Relaxed surfaces of CdCl3Br2 (P1)

Miller indices refer to the conventional cell with roughly a = 3.9 Å, b = 15.1 Å, c = 12.8 Å, alpha = 65.6°, beta = 99.0°, gamma = 87.2°. A slab's termination, or an adsorbate's site, needn't be the most stable one. Unless it was free, the lattice is the bulk crystal's, which may come from another functional.

A (011) slab (8 Br, 4 Cd and 12 Cl atoms), relaxed in r2SCAN+rVV10 with the first 8 atoms held:
24
Lattice="3.8865 0 0 1.1583 15.0017 0 0 0 25.3954" pbc="T T F"
Br 4.685 10.568 11.189
Br 2.035 3.938 11.462
Br 1.489 8.394 11.608
Cd 2.25 14.64 11.869
Br 2.787 5.803 12.594
Cl 3.065 0.763 13.244
Cl 2.314 12.751 13.689
Cd 4.268 13.838 15.082
Cl 2.057 14.689 7.017
Cl 2.617 11.309 7.659
Cl 3.705 5.162 7.86
Br 3.284 9.289 8.153
Cd 2.871 0.156 8.517
Br 4.375 6.685 9.275
Cl 1.073 1.457 9.96
Cl 4.161 13.47 10.477
Cl 3.152 7.708 15.039
Cl 0.695 4.583 15.317
Br 1.037 2.435 16.01
Br 3.868 9.965 15.996
Cl 2.378 14.927 16.542
Cd 1.269 6.733 16.693
Cl 4.546 11.953 16.922
Cl 3.199 6.61 18.282

A (011) slab (8 Br, 4 Cd and 12 Cl atoms), relaxed in r2SCAN+rVV10 with the first 8 atoms held:
24
Lattice="3.8865 0 0 1.1583 15.0017 0 0 0 25.4298" pbc="T T F"
Cd 4.153 10.91 10.299
Cl 2.223 12.018 11.707
Cl 4.164 9.037 12.186
Cl 0.747 5.884 12.75
Cl 3.217 14.734 13.007
Br 1.463 3.866 13.241
Cd 2.23 10.166 13.545
Br 2.624 1.4 14.309
Cl 4.011 2.788 7.129
Cl 3.936 12.751 8.471
Cd 2.071 2.738 8.716
Cl 2.176 9.671 9.01
Br 2.431 7.069 9.472
Br 4.638 14.749 9.452
Cl 2.855 4.91 9.984
Cl 0.32 1.914 10.486
Cl 4.179 11.369 14.948
Cl 2.216 8.341 15.421
Br 2.994 5.416 16.207
Br 1.308 13.733 16.495
Br 3.621 3.224 16.668
Cd 4.164 9.563 16.847
Br 0.894 0.554 17.692
Cl 2.223 10.091 18.353

A (-122) slab (32 Br, 16 Cd and 48 Cl atoms), relaxed in r2SCAN+rVV10 with the first 29 atoms held:
96
Lattice="13.8673 0 0 -4.4684 14.5784 0 0 0 28.509" pbc="T T F"
Cd 8.221 6.005 12.613
Cd -2.443 8.191 12.608
Cd 1.663 1.758 12.715
Cd 4.892 3.881 12.656
Cl 7.316 3.806 13.802
Cl 10.602 5.947 13.785
Cl -0.022 7.945 13.82
Cl 4.058 1.717 13.854
Cl -3.673 14.377 14.03
Br 9.882 2.267 14.288
Br 0.453 5.656 14.309
Cl 3.635 8.351 14.438
Br 7.15 10.323 14.397
Br 6.973 12.636 14.44
Br -1.749 12.866 14.402
Br 3.586 10.547 14.491
Cl 2.096 14.455 14.474
Br 4.033 13.439 14.566
Br 11.831 1.086 14.654
Cl 0.109 11.442 14.689
Cl 0.913 3.326 14.79
Cl 4.15 5.176 14.808
Cl 7.413 7.264 14.78
Cl 10.668 9.438 14.783
Cd 9.839 7.228 15.928
Cd -0.824 9.414 15.923
Cd 3.281 2.981 16.03
Cd 6.511 5.104 15.971
Cl 2.414 1.022 17.345
Cl 11.098 5.745 7.218
Br 11.428 3.36 7.603
Br 0.516 7.831 7.737
Br 3.736 9.908 7.678
Br 0.852 10.773 7.745
Cl 1.323 2.417 7.808
Cl 0.714 5.651 7.825
Br 4.032 7.621 7.782
Cl -1.151 11.661 7.842
Cl 11.761 1.018 7.938
Cl 4.472 4.616 7.924
Cl 7.662 6.77 8.127
Cd 0.05 0.868 9.308
Cd 3.211 2.936 9.347
Cd 9.9 6.453 9.276
Cd 6.508 4.962 9.367
Cl 8.688 13.256 10.307
Cl 2.476 0.64 10.525
Cl 5.666 2.647 10.47
Cl -1.548 6.782 10.487
Cl 8.885 4.475 10.574
Br 8.19 0.986 10.938
Br -3.351 11.711 10.917
Br -1.118 4.508 11.001
Br 5.56 9.123 11.092
Br 1.981 9.341 11.146
Br 5.381 11.439 11.062
Br 2.439 12.216 11.129
Cl 0.503 13.242 11.055
Cl 2.04 7.145 11.153
Br 5.733 14.458 11.167
Cl 9.155 8.056 11.27
Cl -1.551 10.248 11.388
Cl 13.158 2.161 11.496
Cl 2.507 4.045 11.556
Cl 5.764 6.111 11.566
Cl 1.576 9.114 16.942
Cl 8.989 4.968 17.039
Cl 5.74 2.872 17.138
Cl -1.626 7.053 17.062
Br 2.107 6.7 17.562
Cl 8.226 0.971 17.701
Br 11.429 3.419 17.709
Br 10.193 0.004 17.921
Cl 8.778 8.511 17.854
Br 8.633 11.479 17.881
Br 8.557 13.806 17.991
Cl 2.592 4.523 18.052
Br -0.466 2.315 18.197
Cl 5.838 6.275 18.21
Br -0.313 14.188 18.223
Cl -1.463 10.383 18.262
Br 4.8 12.181 18.72
Cd 1.167 10.458 19.074
Cd 8.4 6.416 19.189
Cl 1.427 12.9 19.217
Cd -1.544 8.002 19.433
Cd 5.569 3.991 19.488
Cl 3.847 10.224 19.478
Cl 7.709 4.575 20.663
Cl 10.357 7.187 20.689
Cl 0.503 8.694 20.683
Cl 3.83 3.027 20.848
Br -1.006 5.338 20.975
Br 6.131 1.361 21.19
Br 1.131 4.433 21.153
Cl 8.049 0.316 21.339

A (012) slab (16 Br, 8 Cd and 24 Cl atoms), relaxed in r2SCAN+rVV10 with the first 17 atoms held:
48
Lattice="3.8865 0 0 0.4284 27.3548 0 0 0 26.5817" pbc="T T F"
Cl 2.223 17.179 11.25
Br 0.899 4.366 11.8
Br 3.487 7.131 11.994
Cd 2.23 14.726 12.139
Cl 1.624 22.013 12.145
Br 2.796 9.281 12.527
Cl 3.614 24.985 12.9
Cl 2.27 12.277 13.088
Br 3.508 27.296 13.494
Cl 3.217 19.097 13.57
Cl 0.307 15.175 13.911
Cl 2.948 2.288 14.084
Cl 1.141 5.327 14.813
Cd 0.362 12.69 14.855
Br 3.782 20.063 15.453
Br 2.622 22.75 15.52
Cl 0.426 10.212 15.713
Cl 1.637 26.699 6.947
Cl 2.235 5.994 7.23
Cl 1.249 11.159 7.552
Br 2.041 13.464 7.672
Cl 2.332 15.832 7.726
Cl 0.411 19.007 8.508
Cd 3.581 26.408 8.539
Br 2.115 9.249 8.575
Br 2.764 6.731 9.259
Cl 3.583 23.952 9.396
Cd 0.297 16.768 9.538
Br 0.293 3.485 9.745
Cl 1.642 26.894 10.334
Br 1.042 20.571 10.388
Cl 0.271 14.276 10.453
Cd 1.655 24.389 11.148
Cd 1.009 3.056 15.874
Cl 1.919 24.793 15.91
Br 1.198 16.786 16.291
Cl 2.325 13.262 16.475
Cl 1.007 0.545 16.632
Br 2.014 6.917 16.702
Cl 2.968 3.423 17.623
Cd 2.322 10.757 17.587
Br 1.918 17.968 18.131
Br 0.777 20.761 18.326
Cl 2.717 8.225 18.384
Cd 2.953 0.948 18.455
Br 3.978 22.899 18.923
Cl 0.385 11.321 19.096
Cl 1.012 0.638 20.029

A (001) slab (8 Br, 4 Cd and 12 Cl atoms), relaxed in r2SCAN+rVV10 with the first 11 atoms held:
24
Lattice="3.8865 0 0 -0.73 15.1185 0 0 0 25.4317" pbc="T T F"
Cl 2.27 13.936 10.45
Cd 2.96 1.438 10.608
Cl 2.953 4.039 10.823
Br 1.784 7.521 11.427
Cl 0.426 10.964 11.974
Cd 0.362 13.574 12.228
Cl 1.037 1.108 12.405
Cl 0.06 4.815 13.732
Cl 2.354 8.06 13.652
Cd 2.38 10.61 13.705
Cl 2.335 13.259 13.976
Cl 2.992 4.361 7.269
Br -0.008 11.853 7.921
Br 0.408 9.64 8.414
Cl 1.02 1.58 8.913
Cd 1.039 4.335 8.857
Cl 1.134 6.951 9.218
Br 1.104 0.917 15.263
Br 0.891 5.432 15.631
Cl 0.43 10.495 15.721
Br 0.427 12.626 16.757
Br 3.254 7.349 17.193
Br 1.166 0.021 17.491
Cl 2.423 8.87 18.541

A (021) slab (16 Br, 8 Cd and 24 Cl atoms), relaxed in r2SCAN+rVV10 with the first 17 atoms held:
48
Lattice="3.8865 0 0 -0.8398 23.2259 0 0 0 29.2937" pbc="T T F"
Br 2.648 21.053 11.861
Cd 2.38 4.277 12.185
Cl 2.166 10.891 12.563
Cl 0.458 6.085 12.698
Cd 0.232 12.545 13.186
Cl 2.195 14.248 13.849
Br 3.194 17.108 13.938
Br 0.059 19.289 14
Cl 2.635 8.43 14.614
Cl 2.354 3.744 14.68
Br 1.784 1.458 14.79
Cl 0.301 22.301 14.967
Cl 0.272 11.896 15.73
Br 3.352 6.92 16.039
Cd 2.25 13.574 16.42
Cl 2.108 19.943 17.018
Cl 0.337 15.232 17.058
Cl -0.565 21.977 6.718
Br 0.168 20.067 7.374
Cl 2.358 12.851 7.739
Cl 2.303 1.68 8.15
Br 1.951 15.076 8.357
Cl 1.092 17.344 8.951
Cd 0.373 2.956 9.179
Cl 0.257 9.827 9.526
Cl 2.357 4.794 9.614
Cd 2.176 11.62 10.06
Br 1.946 22.631 10.245
Br 1.978 18.924 10.463
Cl 0.232 13.279 10.726
Br 0.369 7.871 11.161
Cl 0.42 2.536 11.683
Cd 0.179 21.609 17.481
Br 0.811 9.633 17.839
Cl 3.01 0.206 17.919
Cl 0.005 3.203 17.854
Br 0.578 5.293 18.203
Cl 2.31 12.666 18.806
Br 3.077 18.197 18.81
Br 1.482 7.961 19.311
Cd 0.009 14.231 19.97
Cl 0.257 21.349 20.134
Cl 0.15 16.894 20.332
Cd 2.202 23.147 20.451
Br 1.93 4.005 21.434
Cl 1.106 1.219 21.487
Br 2.668 6.201 21.497
Cl 1.846 14.382 21.62

A (010) slab (16 Br, 8 Cd and 24 Cl atoms), relaxed in r2SCAN+rVV10 with the first 22 atoms held:
48
Lattice="7.773 0 0 1.8883 12.6077 0 0 0 28.0567" pbc="T T F"
Cd 4.848 11.293 11.496
Cd 8.735 11.293 11.496
Cl 2.896 9.59 11.966
Cl 6.783 9.59 11.966
Br 1.082 6.354 12.589
Br 4.968 6.354 12.589
Cl 3.065 3.137 13.043
Cl 6.951 3.137 13.043
Cd 1.092 1.422 13.503
Cd 4.978 1.422 13.503
Cl 4.888 12.267 13.934
Cl 8.775 12.267 13.934
Cl 1.188 5.784 14.906
Cl 5.074 5.784 14.906
Cl 3.365 8.808 15.073
Cl 7.251 8.808 15.073
Cd 3.11 4.021 15.556
Cd 6.996 4.021 15.556
Cl 1.156 2.304 15.973
Cl 5.042 2.304 15.973
Br 5.415 11.736 16.936
Br 9.301 11.736 16.936
Br 0.592 2.616 6.597
Br 7.619 4.79 7.014
Cl 6.715 7.497 7.279
Br 5.129 3.975 8.324
Cl 4.764 10.262 9.029
Cl 8.82 10.273 9.025
Cd 6.814 8.586 9.44
Br 3.134 3.465 9.456
Cd 2.907 8.561 9.656
Cl 1.035 6.831 10.154
Cl 4.824 6.869 10.238
Cl 1.043 0.437 11.042
Cl 4.935 0.419 11.035
Br 3.937 8.525 17.165
Br 7.816 8.47 17.16
Cl 2.578 5.206 17.693
Cl 7.353 4.663 18.068
Br 5.366 3.98 18.969
Br 2.056 11.261 19.123
Br 5.957 11.27 19.119
Br 2.794 3.377 19.592
Br 8.753 8.542 19.961
Br 4.853 8.622 19.994
Cl 8.058 6.705 20.914
Cl 4.082 6.831 20.986
Cl 2.992 1.86 21.214

A (01-1) slab (32 Br, 16 Cd and 48 Cl atoms), relaxed in r2SCAN+rVV10 with the first 40 atoms held:
96
Lattice="7.773 0 0 1.2682 23.452 0 0 0 29.1744" pbc="T T F"
Br 1.489 0.228 12.101
Br 5.376 0.228 12.101
Br 3.352 3.654 12.075
Br 7.238 3.654 12.075
Cl 0.458 7.089 12.328
Cl 4.344 7.089 12.328
Cl 2.335 10.325 12.297
Cl 6.221 10.325 12.297
Cl 4.298 20.34 12.313
Cl 8.184 20.34 12.313
Cl 4.193 13.682 12.368
Cl 8.08 13.682 12.368
Cl 2.223 17.013 12.41
Cl 6.11 17.013 12.41
Cl 2.635 4.535 13.956
Cl 6.521 4.535 13.956
Br 0.798 1.069 14.149
Br 4.685 1.069 14.149
Br 4.238 7.977 14.543
Br 8.125 7.977 14.543
Br 4.94 19.761 14.632
Br 8.827 19.761 14.632
Br 1.305 12.701 15.056
Br 5.192 12.701 15.056
Cl 3.217 16.276 15.329
Cl 7.103 16.276 15.329
Cl 4.106 8.888 16.784
Cl 7.993 8.888 16.784
Cl 1.624 19.15 16.838
Cl 5.511 19.15 16.838
Cl 3.582 22.504 16.784
Cl 7.469 22.504 16.784
Cl 0.272 2.389 16.897
Cl 4.158 2.389 16.897
Cl 2.166 5.712 16.936
Cl 6.053 5.712 16.936
Br 2.057 11.959 17.109
Br 5.944 11.959 17.109
Br 3.782 15.33 17.222
Br 7.669 15.33 17.222
Br 6.069 18.149 7.341
Br 5.987 6.386 7.676
Br 7.278 22.799 7.72
Br 3.414 22.87 7.694
Cl 7.802 3.04 7.981
Cl 3.917 3.107 8.028
Cl 6.108 19.258 9.191
Cl 2.242 6.112 9.401
Cl 4.385 9.315 9.423
Cl 8.082 9.329 9.407
Cl 2.227 18.923 9.412
Cl 2.294 12.624 9.519
Cl 6.176 12.635 9.533
Cl 4.201 15.926 9.578
Cl 8.038 15.925 9.569
Cl 6.265 5.656 9.703
Br 4.031 22.12 9.777
Br 7.96 22.079 9.796
Br 0.606 2.067 9.852
Br 4.483 2.064 9.866
Cd 2.371 8.124 10.665
Cd 6.272 8.145 10.86
Cd 4.257 11.45 10.917
Cd 8.146 11.453 10.914
Cd 2.237 14.826 10.939
Cd 6.126 14.827 10.978
Cd 4.059 18.179 11.03
Cd 8.151 18.166 11.027
Cd 1.747 21.348 18.161
Cd 5.433 21.35 18.155
Cd 2.249 1.207 18.304
Cd 6.132 1.217 18.264
Cd 4.12 4.569 18.338
Cd 8.018 4.571 18.335
Cd 2.166 7.916 18.383
Cd 6.025 7.885 18.38
Br 0.906 13.603 19.449
Br 6.533 16.848 19.436
Br 4.744 13.443 19.465
Br 2.68 16.93 19.465
Cl 0.301 0.115 19.662
Cl 4.248 0.116 19.669
Cl 2.196 3.417 19.739
Cl 6.088 3.441 19.727
Cl 2.576 10.125 19.705
Cl 7.523 20.109 19.742
Cl 3.6 20.531 19.712
Cl 4.073 6.726 19.786
Cl 7.996 6.756 19.757
Cl 5.59 9.893 19.962
Br 7.946 10.168 19.981
Cl 5.774 17.707 21.306
Cl 1.948 17.8 21.334
Br 7.928 14.267 21.536
Br 4.032 14.168 21.55
Br 7.558 21.058 21.677
